Relaxed point defects in PbSnTe2 (P4/mmm)

Each is one defect in a periodic cell, named by the atoms that it adds and removes. Nearby atoms may have rearranged, and its site needn't be the most stable one. Unless it was free, the lattice is the bulk crystal's, which may come from another functional.

Te in place of one Pb atom (Pb23Sn24Te49, charge +2), relaxed in r2SCAN+rVV10:
96
Lattice="9.0731 0 -12.8282 4.5366 13.6097 -6.4141 9.0731 4.5366 12.8282" pbc="T T T"
Te 13.619 13.61 -16.134
Te 9.071 0.006 -12.822
Te 11.339 6.81 -12.831
Pb 9.076 9.081 -12.83
Pb 13.608 9.081 -12.83
Te 11.347 11.347 -12.846
Pb 13.607 13.629 -12.806
Sn 11.362 2.288 -9.597
Te 9.076 4.54 -9.614
Sn 11.34 6.808 -9.628
Te 9.072 9.077 -9.624
Te 13.607 9.09 -9.616
Sn 11.328 11.345 -9.631
Sn 15.877 11.33 -9.632
Te 9.075 13.614 -9.622
Te 13.62 13.614 -9.648
Te 18.143 13.617 -9.632
Te 6.807 2.274 -6.422
Te 11.352 2.263 -6.419
Pb 9.079 4.538 -6.411
Pb 13.597 4.551 -6.408
Te 6.804 6.804 -6.412
Te 15.872 6.81 -6.401
Te 11.315 6.864 -6.409
Pb 4.533 9.044 -6.412
Pb 9.068 9.077 -6.421
Pb 13.623 9.084 -6.424
Te 11.338 11.342 -6.434
Te 6.706 11.445 -6.408
Te 15.906 11.393 -6.427
Pb 9.107 13.619 -6.417
Pb 13.598 13.619 -6.412
Pb 18.151 13.599 -6.421
Te 15.875 15.868 -6.413
Te 20.501 15.985 -6.411
Sn 2.284 2.289 -3.231
Sn 6.795 2.274 -3.213
Sn 11.338 2.287 -3.205
Te 4.53 4.532 -3.203
Te 9.068 4.548 -3.205
Te 13.595 4.549 -3.216
Sn 6.797 6.805 -3.212
Sn 11.331 6.803 -3.208
Sn 15.861 6.838 -3.237
Te 4.531 9.076 -3.203
Te 9.059 9.071 -3.207
Te 13.62 9.078 -3.21
Te 18.147 9.073 -3.213
Sn 6.813 11.313 -3.182
Sn 11.341 11.349 -3.21
Sn 15.876 11.345 -3.207
Sn 20.411 11.344 -3.208
Te 9.08 13.599 -3.2
Te 13.608 13.602 -3.213
Te 18.148 13.62 -3.215
Sn 11.335 15.865 -3.213
Sn 15.877 15.879 -3.203
Sn 20.386 15.859 -3.188
Te 2.177 2.167 -0.004
Te 6.803 2.281 -0.002
Pb 9.08 4.531 -0.002
Pb 13.571 4.531 0.003
Pb 4.53 4.555 0.005
Te 15.974 6.706 -0.007
Te 6.774 6.759 0.011
Te 11.34 6.811 0.018
Pb 9.056 9.069 0.008
Pb 13.609 9.077 0.006
Pb 18.144 9.108 -0.003
Te 6.807 11.341 -0.013
Te 11.364 11.287 -0.008
Te 15.875 11.348 -0.005
Pb 9.08 13.6 -0.008
Pb 13.6 13.614 -0.005
Te 11.328 15.887 0.003
Te 15.87 15.876 0.005
Te 4.536 4.536 3.213
Te 9.057 4.536 3.233
Te 13.603 4.536 3.207
Sn 6.8 6.823 3.214
Sn 11.345 6.805 3.212
Sn 15.864 6.824 3.219
Te 9.073 9.06 3.201
Te 13.605 9.074 3.207
Sn 11.334 11.347 3.212
Sn 15.875 11.346 3.205
Te 13.602 13.609 3.199
Sn 11.314 15.866 3.18
Sn 15.879 15.871 3.191
Pb 9.071 4.522 6.395
Pb 13.607 4.539 6.414
Te 11.332 6.804 6.432
Pb 9.07 9.071 6.414
Pb 13.602 9.07 6.415
Te 11.34 11.34 6.416
Te 9.059 4.541 9.719

Te in place of one Sn atom (Pb24Sn23Te49, charge +2), relaxed in r2SCAN+rVV10:
96
Lattice="9.0731 0 -12.8282 4.5366 13.6097 -6.4141 9.0731 4.5366 12.8282" pbc="T T T"
Te 13.551 13.731 -16.038
Te 11.348 6.852 -12.802
Pb 13.596 9.033 -12.842
Te 11.36 11.388 -12.813
Pb 13.583 13.583 -12.764
Te 11.136 1.976 -9.666
Te 9.022 4.679 -9.633
Sn 11.313 6.679 -9.614
Te 13.639 9.144 -9.623
Te 9.097 9.19 -9.614
Sn 11.279 11.233 -9.64
Sn 15.866 11.186 -9.622
Te 9.129 13.695 -9.618
Te 13.663 13.698 -9.605
Te 18.184 13.704 -9.621
Sn 15.849 15.755 -9.63
Te 11.333 2.303 -6.488
Te 15.897 15.945 -6.489
Te 6.802 2.325 -6.395
Pb 4.522 4.531 -6.39
Pb 9.046 4.509 -6.438
Pb 13.597 4.507 -6.431
Te 6.815 6.861 -6.388
Te 11.342 6.861 -6.375
Te 15.877 6.85 -6.401
Pb 13.59 9.046 -6.429
Pb 9.058 9.059 -6.427
Te 6.798 11.4 -6.406
Te 11.361 11.395 -6.41
Te 15.898 11.387 -6.394
Pb 9.066 13.57 -6.433
Pb 13.605 13.589 -6.386
Pb 18.131 13.59 -6.423
Te 20.431 15.929 -6.393
Sn 6.792 2.145 -3.186
Te 4.594 4.642 -3.188
Te 9.131 4.643 -3.215
Te 13.628 4.676 -3.199
Sn 2.268 6.689 -3.186
Sn 6.801 6.677 -3.236
Sn 11.345 6.664 -3.227
Sn 15.8 6.764 -3.206
Te 4.595 9.177 -3.212
Te 9.051 9.212 -3.195
Te 13.695 9.188 -3.201
Te 18.226 9.161 -3.198
Sn 6.802 11.229 -3.171
Sn 15.888 11.203 -3.232
Sn 11.234 11.262 -3.238
Te 9.272 13.613 -3.201
Te 13.706 13.707 -3.195
Te 18.248 13.752 -3.204
Sn 11.394 15.744 -3.208
Sn 20.433 15.73 -3.245
Sn 15.848 15.795 -3.181
Te 6.819 2.316 0.022
Pb 4.54 4.531 0.015
Pb 9.055 4.511 -0.031
Pb 13.617 4.515 -0.019
Te 6.811 6.844 0.025
Te 15.88 6.87 0.02
Pb 9.067 9.043 0.013
Pb 13.593 9.054 -0.029
Pb 18.115 9.059 -0.017
Te 6.805 11.387 0.02
Te 11.346 11.387 0.002
Te 15.887 11.401 0.036
Pb 9.07 13.564 -0.01
Pb 13.593 13.57 -0.005
Pb 18.134 13.596 0.006
Te 11.345 15.932 0.026
Te 15.886 15.934 -0.03
Pb 18.142 18.107 -0.016
Te 2.263 2.303 0.113
Te 11.352 6.854 0.06
Te 4.525 4.567 3.213
Te 9.137 4.627 3.199
Te 13.634 4.666 3.214
Sn 6.723 6.691 3.204
Sn 11.332 6.676 3.161
Sn 15.766 6.786 3.245
Te 9.106 9.163 3.22
Te 13.635 9.185 3.216
Sn 11.268 11.241 3.224
Sn 15.859 11.211 3.185
Te 13.631 13.724 3.205
Sn 11.339 15.724 3.174
Sn 15.832 15.785 3.235
Pb 9.052 4.516 6.383
Pb 9.061 9.04 6.412
Te 11.339 11.394 6.429
Pb 13.595 13.569 6.391
Te 11.363 6.85 6.526
Te 9.101 4.65 9.606
Sn 11.303 6.668 9.588
Pb 9.039 4.518 12.739
